Relaxed point defects in Hf5CN4 (R-3m)

Each is one defect in a periodic cell, named by the atoms that it adds and removes. Nearby atoms may have rearranged, and its site needn't be the most stable one. Unless it was free, the lattice is the bulk crystal's, which may come from another functional.

Zn in place of one Hf atom (C9Hf44N36Zn), relaxed in r2SCAN:
90
Lattice="4.8312 8.3678 0 -9.6623 0 0 0 -1.8595 13.1123" pbc="T T T"
Hf 0 0.014 0.012
Hf -4.831 2.791 0.006
Hf -1.596 2.782 0.015
Hf 1.596 2.782 0.015
Hf -6.439 5.577 -0.001
Hf -3.223 5.577 -0.001
N -8.053 0.93 1.308
N -4.831 0.932 1.315
N -1.609 0.93 1.308
N -6.445 3.718 1.315
N -3.217 3.718 1.315
N 0 3.719 1.306
N -4.831 6.51 1.317
N -1.615 6.505 1.316
N 1.615 6.505 1.316
Hf -6.46 1.858 2.587
Hf -3.202 1.858 2.587
Hf -4.831 4.645 2.603
Hf -1.599 4.628 2.586
Hf 1.599 4.628 2.586
Hf 0 7.441 2.583
Hf -3.232 7.459 2.589
Hf 3.232 7.459 2.589
Zn 0 1.86 2.703
N -6.444 0 3.869
N -3.218 0 3.869
N 0 -0.016 3.871
N -4.831 2.789 3.87
N -1.624 2.798 3.869
N 1.624 2.798 3.869
N -3.219 5.58 3.87
N 0 5.577 3.869
N 3.219 5.58 3.87
Hf -8.057 0.931 5.247
Hf -1.606 0.931 5.247
Hf -4.831 0.934 5.252
Hf -6.429 3.724 5.277
Hf -3.234 3.724 5.277
Hf 0 3.715 5.25
Hf -4.831 6.494 5.277
Hf -1.613 6.505 5.255
Hf 1.613 6.505 5.255
C 0 1.86 6.547
C -8.052 -0.927 6.551
C -1.61 -0.927 6.551
C -6.445 1.859 6.552
C -3.217 1.859 6.552
C -4.831 4.649 6.565
C -1.608 4.647 6.55
C 1.608 4.647 6.55
C 0 7.438 6.552
Hf -6.441 0.004 7.849
Hf -3.221 0.004 7.849
Hf -1.609 2.788 7.846
Hf 1.609 2.788 7.846
Hf 0 5.581 7.843
Hf 0 0.005 7.851
Hf -4.831 2.789 7.855
Hf -3.221 5.58 7.856
Hf 3.221 5.58 7.856
N -8.051 0.928 9.234
N -4.831 0.927 9.234
N -1.611 0.928 9.234
N -6.441 3.718 9.239
N -3.221 3.718 9.239
N 0 3.719 9.233
N -4.831 6.508 9.241
N -1.61 6.51 9.236
N 1.61 6.51 9.236
Hf -8.057 -0.928 10.524
Hf -4.831 -0.929 10.521
Hf -1.605 -0.928 10.524
Hf -6.443 1.861 10.524
Hf -3.219 1.861 10.524
Hf 0 1.857 10.524
Hf -1.612 4.646 10.523
Hf 1.612 4.646 10.523
Hf -4.831 4.65 10.531
N -6.447 -0.002 11.806
N -3.215 -0.002 11.806
N 0 0 11.807
N -4.831 2.787 11.802
N -1.606 2.785 11.809
N 1.606 2.785 11.809
N -3.22 5.586 11.809
N 0 5.58 11.768
N 3.22 5.586 11.809
Hf 0 3.75 13.085
Hf -1.583 6.493 13.087
Hf 1.583 6.493 13.087
